Relaxed surfaces of ZnHgBe2S4 (I-42m)

Miller indices refer to the conventional cell with roughly a = 5.1 Å, c = 10.8 Å. A slab's termination, or an adsorbate's site, needn't be the most stable one. Unless it was free, the lattice is the bulk crystal's, which may come from another functional.

A (102) slab (12 Be, 6 Hg, 24 S and 6 Zn atoms), relaxed in r2SCAN:
48
Lattice="5.2047 0 0 0 14.9552 0 0 0 23.9152" pbc="T T F"
S 4.338 9.382 6.934
S 3.974 1.68 7.166
S 3.706 6.083 7.302
S 3.811 13.316 7.401
Hg 4.808 3.928 7.528
Zn 4.957 11.413 7.708
Be 4.937 0.016 7.83
Be 4.972 7.62 7.754
Hg 2.726 9.562 8.842
S 1.423 0.05 8.987
Zn 2.655 2.038 9.063
Be 2.652 5.79 9.119
S 1.31 7.481 9.105
Be 2.641 13.248 9.151
S 1.443 4.018 9.316
S 1.308 11.586 9.34
S 4.074 5.745 10.781
S 3.889 13.095 10.93
Be 0.079 3.959 11.019
Hg 0.027 0.257 11.115
S 3.85 2.337 11.096
Zn 0.041 7.754 11.06
S 3.987 9.689 11.148
Be 0.045 11.415 11.105
S 1.248 3.794 12.819
Hg 2.629 5.874 12.8
Be 2.648 9.67 12.811
S 1.385 11.396 12.767
Be 2.681 2.172 12.897
Zn 2.643 13.332 12.855
S 1.287 7.991 12.986
S 1.472 0.385 13.134
S 4.045 2.112 14.599
S 3.91 9.5 14.575
Be 0.05 0.34 14.796
Be 0.039 7.838 14.764
S 3.912 13.605 14.811
Zn 0.052 4.093 14.853
S 4.026 6.081 14.928
Hg 0.124 11.523 15.073
Be 2.335 6.114 16.085
Zn 2.355 9.673 16.207
Be 2.369 13.466 16.161
Hg 2.206 2.202 16.387
S 1.208 7.77 16.514
S 1.104 0.047 16.614
S 1.372 4.451 16.749
S 1.736 11.704 16.981

A (110) slab (6 Be, 3 Hg, 12 S and 3 Zn atoms), relaxed in r2SCAN with the first 8 atoms held:
24
Lattice="6.5092 0 0 -2.3476 6.0712 0 0 0 23.4608" pbc="T T F"
Hg 0 0 10.75
S -0.183 2.502 10.75
Zn 2.081 3.036 10.75
S 1.762 5.339 10.75
S 3.372 2.15 12.47
Be 3.255 0 12.59
Be -1.174 3.036 12.59
S -1.056 5.186 12.711
S -0.399 2.363 7.049
S 1.814 5.591 7.049
Hg 1.853 3.192 7.437
Zn 6.224 0.195 7.53
S -1.064 5.191 8.737
Be -1.162 3.026 8.869
Be 0.921 6.064 8.869
S 3.386 2.141 9.022
S -0.246 2.287 14.369
S 1.94 5.476 14.369
Zn -2.295 6.035 14.54
Hg 2.188 2.962 14.633
Be 3.055 0.15 15.837
Be 5.123 3.167 15.837
S -1.053 5.184 16.326
S 3.504 2.06 16.559
